Relaxed crystal structures

CsHf3Sb5 (P6/mmm), relaxed in r2SCAN:
{"group": "P6/mmm", "cell": {"a": 6.017, "c": 9.203}, "sites": [["Cs", "1a", 0, 0, 0], ["Hf", "3g", 0.5, 0, 0.5], ["Sb", "1b", 0, 0, 0.5], ["Sb", "4h", "1/3", "2/3", 0.2386]]}

NaZrSb (P4/nmm), relaxed in r2SCAN:
{"group": "P4/nmm", "origin": 1, "cell": {"a": 4.522, "c": 8.024}, "sites": [["Zr", "2a", 0, 0, 0], ["Sb", "2c", 0, 0.5, 0.2403], ["Na", "2c", 0, 0.5, 0.6426]]}

SrZrSb (P4/nmm), relaxed in r2SCAN:
{"group": "P4/nmm", "origin": 1, "cell": {"a": 4.495, "c": 8.779}, "sites": [["Zr", "2a", 0, 0, 0], ["Sb", "2c", 0, 0.5, 0.239], ["Sr", "2c", 0, 0.5, 0.6569]]}

CaHfSb (P4/nmm), relaxed in r2SCAN:
{"group": "P4/nmm", "origin": 1, "cell": {"a": 4.34, "c": 8.324}, "sites": [["Hf", "2a", 0, 0, 0], ["Sb", "2c", 0, 0.5, 0.2564], ["Ca", "2c", 0, 0.5, 0.6571]]}

YbZrSb (P4/nmm), relaxed in r2SCAN:
{"group": "P4/nmm", "origin": 1, "cell": {"a": 4.378, "c": 8.128}, "sites": [["Zr", "2a", 0, 0, 0], ["Sb", "2c", 0, 0.5, 0.2657], ["Yb", "2c", 0, 0.5, 0.6606]]}

Ca5Zr2Sb4 (P-4m2), relaxed in r2SCAN:
{"group": "P-4m2", "cell": {"a": 4.422, "c": 16.805}, "sites": [["Zr", "1a", 0, 0, 0], ["Zr", "1b", 0.5, 0.5, 0], ["Sb", "2g", 0, 0.5, 0.1267], ["Ca", "2g", 0, 0.5, 0.8292], ["Ca", "2g", 0, 0.5, 0.3199], ["Sb", "2g", 0, 0.5, 0.6346], ["Ca", "1d", 0, 0, 0.5]]}

Mg5Zr2Sb4 (P-4m2), relaxed in PBEsol:
{"group": "P-4m2", "cell": {"a": 4.27, "c": 14.569}, "sites": [["Zr", "1a", 0, 0, 0], ["Zr", "1b", 0.5, 0.5, 0], ["Sb", "2g", 0, 0.5, 0.1436], ["Mg", "2g", 0, 0.5, 0.8315], ["Mg", "2g", 0, 0.5, 0.3364], ["Sb", "2g", 0, 0.5, 0.631], ["Mg", "1d", 0, 0, 0.5]]}

MgZrSb (Pnma), relaxed in r2SCAN:
{"group": "Pnma", "cell": {"a": 7.641, "b": 4.081, "c": 9.108}, "sites": [["Zr", "4c", 0.1173, 0.25, 0.0785], ["Mg", "4c", 0.0665, 0.25, 0.7079], ["Sb", "4c", 0.2138, 0.25, 0.3942]]}
